Relaxed point defects in Ga3Al5O12 (R3)

Each is one defect in a periodic cell, named by the atoms that it adds and removes. Nearby atoms may have rearranged, and its site needn't be the most stable one. Unless it was free, the lattice is the bulk crystal's, which may come from another functional.

One interstitial K atom (Al20Ga12KO48, charge +1), loosely relaxed in r2SCAN:
81
Lattice="-9.6892 0 0 -4.8446 -8.3911 0 -4.8446 -2.797 8.767" pbc="T T T"
Ga -2.419 -1.4 0.142
Al -12.108 -6.992 0.234
Al -7.213 -6.991 0.244
Al -9.709 -2.842 0.243
Al -4.869 -2.755 0.244
O -12.798 -8.472 1.112
O -10.483 -6.852 1.112
O -13.041 -5.656 1.112
O -8.214 -5.69 1.083
O -5.493 -4.275 1.083
O -8.081 -2.624 1.083
O -5.61 -6.804 1.162
O -10.347 -4.324 1.161
O -5.829 -1.46 1.162
O -7.912 -8.429 1.262
O -3.275 -2.642 1.262
O -10.603 -1.518 1.262
Ga -7.263 -4.196 1.696
Ga -14.516 -8.364 1.904
Ga -9.716 -8.393 1.906
Ga -12.09 -4.221 1.903
Al -9.691 -5.613 2.433
Al -4.822 -5.589 2.432
Al -7.277 -1.385 2.433
Al -2.419 -1.398 2.654
O -6.517 -5.524 3.224
O -8.79 -4.18 3.225
O -6.486 -2.884 3.223
O -8.99 -7.117 3.3
O -3.872 -4.229 3.299
O -8.932 -1.239 3.299
O -11.218 -8.432 3.355
O -6.353 -8.398 3.402
O -13.801 -7.046 3.354
O -11.309 -5.498 3.355
O -11.359 -2.884 3.401
O -4.081 -1.303 3.401
Al -12.108 -6.993 4.122
Al -7.31 -6.995 4.101
Al -9.664 -2.755 4.103
Al -4.816 -2.836 4.1
Al -7.264 -4.195 4.231
Al -14.548 -8.362 4.6
Al -9.701 -8.42 4.601
Al -12.074 -4.194 4.6
O -8.07 -5.766 5.244
O -5.5 -4.112 5.242
O -8.213 -2.709 5.239
O -15.198 -9.882 5.493
O -10.373 -9.942 5.513
O -12.932 -8.166 5.48
O -8.061 -8.226 5.494
O -10.679 -7.119 5.479
O -15.526 -7.019 5.513
O -12.711 -5.692 5.479
O -10.42 -4.017 5.513
O -13.062 -2.871 5.493
Ga -16.952 -9.79 6.226
Ga -12.135 -9.701 6.204
Ga -9.747 -5.662 6.204
Ga -14.438 -5.613 6.202
K -7.262 -4.194 6.618
Al -7.236 -7.08 6.847
Al -12.108 -6.992 6.81
Al -9.777 -2.778 6.849
Al -4.779 -2.728 6.846
O -13.544 -9.901 7.656
O -8.712 -9.814 7.694
O -16.251 -8.524 7.694
O -11.432 -8.462 7.689
O -13.721 -6.843 7.689
O -8.876 -6.781 7.654
O -11.175 -5.671 7.691
O -13.91 -4.297 7.655
O -11.366 -2.639 7.694
O -6.347 -5.815 7.905
O -9.125 -4.185 7.9
O -6.324 -2.587 7.901
Ga -14.514 -8.418 8.451
Ga -9.671 -8.364 8.451
Ga -12.14 -4.197 8.452

One interstitial K atom (Al20Ga12KO48, charge -1), loosely relaxed in r2SCAN:
81
Lattice="-9.6892 0 0 -4.8446 -8.3911 0 -4.8446 -2.797 8.767" pbc="T T T"
Al -12.109 -6.992 0.212
Al -7.223 -7.023 0.214
Al -9.73 -2.817 0.213
Al -4.837 -2.746 0.215
Ga -2.417 -1.411 0.286
O -12.782 -8.469 1.113
O -10.493 -6.838 1.113
O -5.612 -6.83 1.146
O -13.047 -5.669 1.112
O -8.219 -5.696 1.101
O -10.37 -4.309 1.145
O -5.485 -4.277 1.099
O -8.082 -2.616 1.102
O -5.807 -1.448 1.147
O -7.899 -8.335 1.41
O -3.369 -2.681 1.425
O -10.522 -1.579 1.417
Ga -7.262 -4.195 1.703
Ga -14.5 -8.376 1.911
Ga -9.713 -8.372 1.911
Ga -12.11 -4.229 1.914
Al -9.692 -5.602 2.424
Al -4.831 -5.597 2.424
Al -7.267 -1.388 2.426
Al -2.42 -1.399 2.716
O -6.511 -5.51 3.236
O -8.783 -4.189 3.237
O -6.498 -2.884 3.237
O -11.213 -8.41 3.334
O -13.783 -7.06 3.333
O -9.002 -7.068 3.349
O -11.33 -5.506 3.333
O -6.331 -8.41 3.412
O -3.909 -4.269 3.352
O -11.382 -2.897 3.415
O -8.882 -1.25 3.351
O -4.081 -1.276 3.415
Al -12.108 -6.993 4.128
Al -7.284 -6.986 4.098
Al -9.67 -2.781 4.099
Al -4.834 -2.819 4.1
Al -7.264 -4.193 4.313
Al -14.519 -8.387 4.59
Al -9.696 -8.382 4.591
Al -12.111 -4.207 4.592
O -8.021 -5.762 5.291
O -5.526 -4.067 5.296
O -8.238 -2.753 5.291
O -10.342 -9.896 5.416
O -15.503 -7.069 5.412
O -10.476 -4.012 5.415
O -15.2 -9.886 5.482
O -12.9 -8.194 5.48
O -8.056 -8.225 5.483
O -10.669 -7.077 5.48
O -12.75 -5.706 5.479
O -13.065 -2.867 5.484
Ga -16.952 -9.79 6.225
Ga -12.078 -9.737 6.234
Ga -14.499 -5.645 6.232
Ga -9.744 -5.594 6.234
K -7.266 -4.197 6.749
Al -7.226 -7.089 6.791
Al -12.107 -6.992 6.808
Al -9.789 -2.78 6.794
Al -4.779 -2.719 6.793
O -11.133 -10.711 7.648
O -15.814 -5.982 7.644
O -13.577 -9.925 7.686
O -8.698 -9.804 7.675
O -16.249 -8.542 7.674
O -11.443 -8.379 7.725
O -13.639 -6.875 7.727
O -8.836 -6.794 7.685
O -11.241 -5.723 7.726
O -13.914 -4.258 7.687
O -9.379 -4.284 7.65
O -11.382 -2.631 7.675
Ga -14.507 -8.397 8.432
Ga -9.691 -8.367 8.432
Ga -12.126 -4.212 8.434

One interstitial K atom (Al20Ga12KO48, atomic moments summing to 1.1 μB), loosely relaxed in r2SCAN:
81
Lattice="-9.6892 0 0 -4.8446 -8.3911 0 -4.8446 -2.797 8.767" pbc="T T T"
Al -12.108 -6.992 0.218
Al -7.215 -6.982 0.219
Al -9.701 -2.845 0.218
Al -4.875 -2.76 0.218
Ga -2.419 -1.401 0.252
O -12.788 -8.471 1.113
O -10.489 -6.843 1.114
O -13.045 -5.664 1.113
O -8.216 -5.69 1.098
O -5.49 -4.277 1.096
O -8.08 -2.621 1.098
O -5.614 -6.817 1.156
O -10.357 -4.315 1.156
O -5.817 -1.456 1.156
O -7.909 -8.379 1.318
O -3.319 -2.666 1.319
O -10.56 -1.545 1.317
Ga -7.261 -4.195 1.717
Ga -14.503 -8.366 1.912
Ga -9.721 -8.38 1.913
Ga -12.099 -4.233 1.913
Al -9.69 -5.606 2.431
Al -4.828 -5.593 2.431
Al -7.271 -1.388 2.431
Al -2.42 -1.399 2.712
O -6.51 -5.511 3.237
O -8.784 -4.19 3.239
O -6.499 -2.884 3.237
O -11.215 -8.416 3.342
O -13.789 -7.056 3.341
O -8.987 -7.093 3.322
O -11.324 -5.504 3.342
O -3.895 -4.239 3.322
O -8.913 -1.253 3.321
O -6.342 -8.402 3.398
O -11.367 -2.893 3.399
O -4.084 -1.291 3.398
Al -12.108 -6.993 4.13
Al -7.289 -6.984 4.109
Al -9.665 -2.779 4.11
Al -4.835 -2.824 4.109
Al -7.264 -4.194 4.296
Al -14.525 -8.38 4.596
Al -9.698 -8.391 4.597
Al -12.102 -4.206 4.597
O -8.032 -5.756 5.287
O -5.527 -4.082 5.289
O -8.225 -2.747 5.286
O -10.347 -9.907 5.45
O -15.509 -7.059 5.449
O -15.2 -9.886 5.482
O -12.904 -8.196 5.478
O -8.056 -8.226 5.482
O -10.666 -7.08 5.477
O -12.751 -5.702 5.477
O -10.464 -4.012 5.45
O -13.065 -2.868 5.483
Ga -16.952 -9.79 6.225
Ga -12.087 -9.736 6.243
Ga -14.494 -5.638 6.243
Ga -9.74 -5.604 6.242
K -7.264 -4.196 6.727
Al -7.227 -7.09 6.811
Al -12.108 -6.992 6.798
Al -9.789 -2.78 6.814
Al -4.776 -2.718 6.812
O -11.139 -10.773 7.728
O -13.566 -9.916 7.678
O -8.7 -9.805 7.68
O -16.248 -8.54 7.68
O -11.436 -8.399 7.708
O -13.664 -6.871 7.708
O -8.85 -6.791 7.676
O -15.87 -5.943 7.729
O -11.227 -5.706 7.708
O -13.912 -4.271 7.678
O -9.318 -4.26 7.73
O -11.38 -2.633 7.68
Ga -14.512 -8.408 8.439
Ga -9.68 -8.366 8.438
Ga -12.134 -4.203 8.439
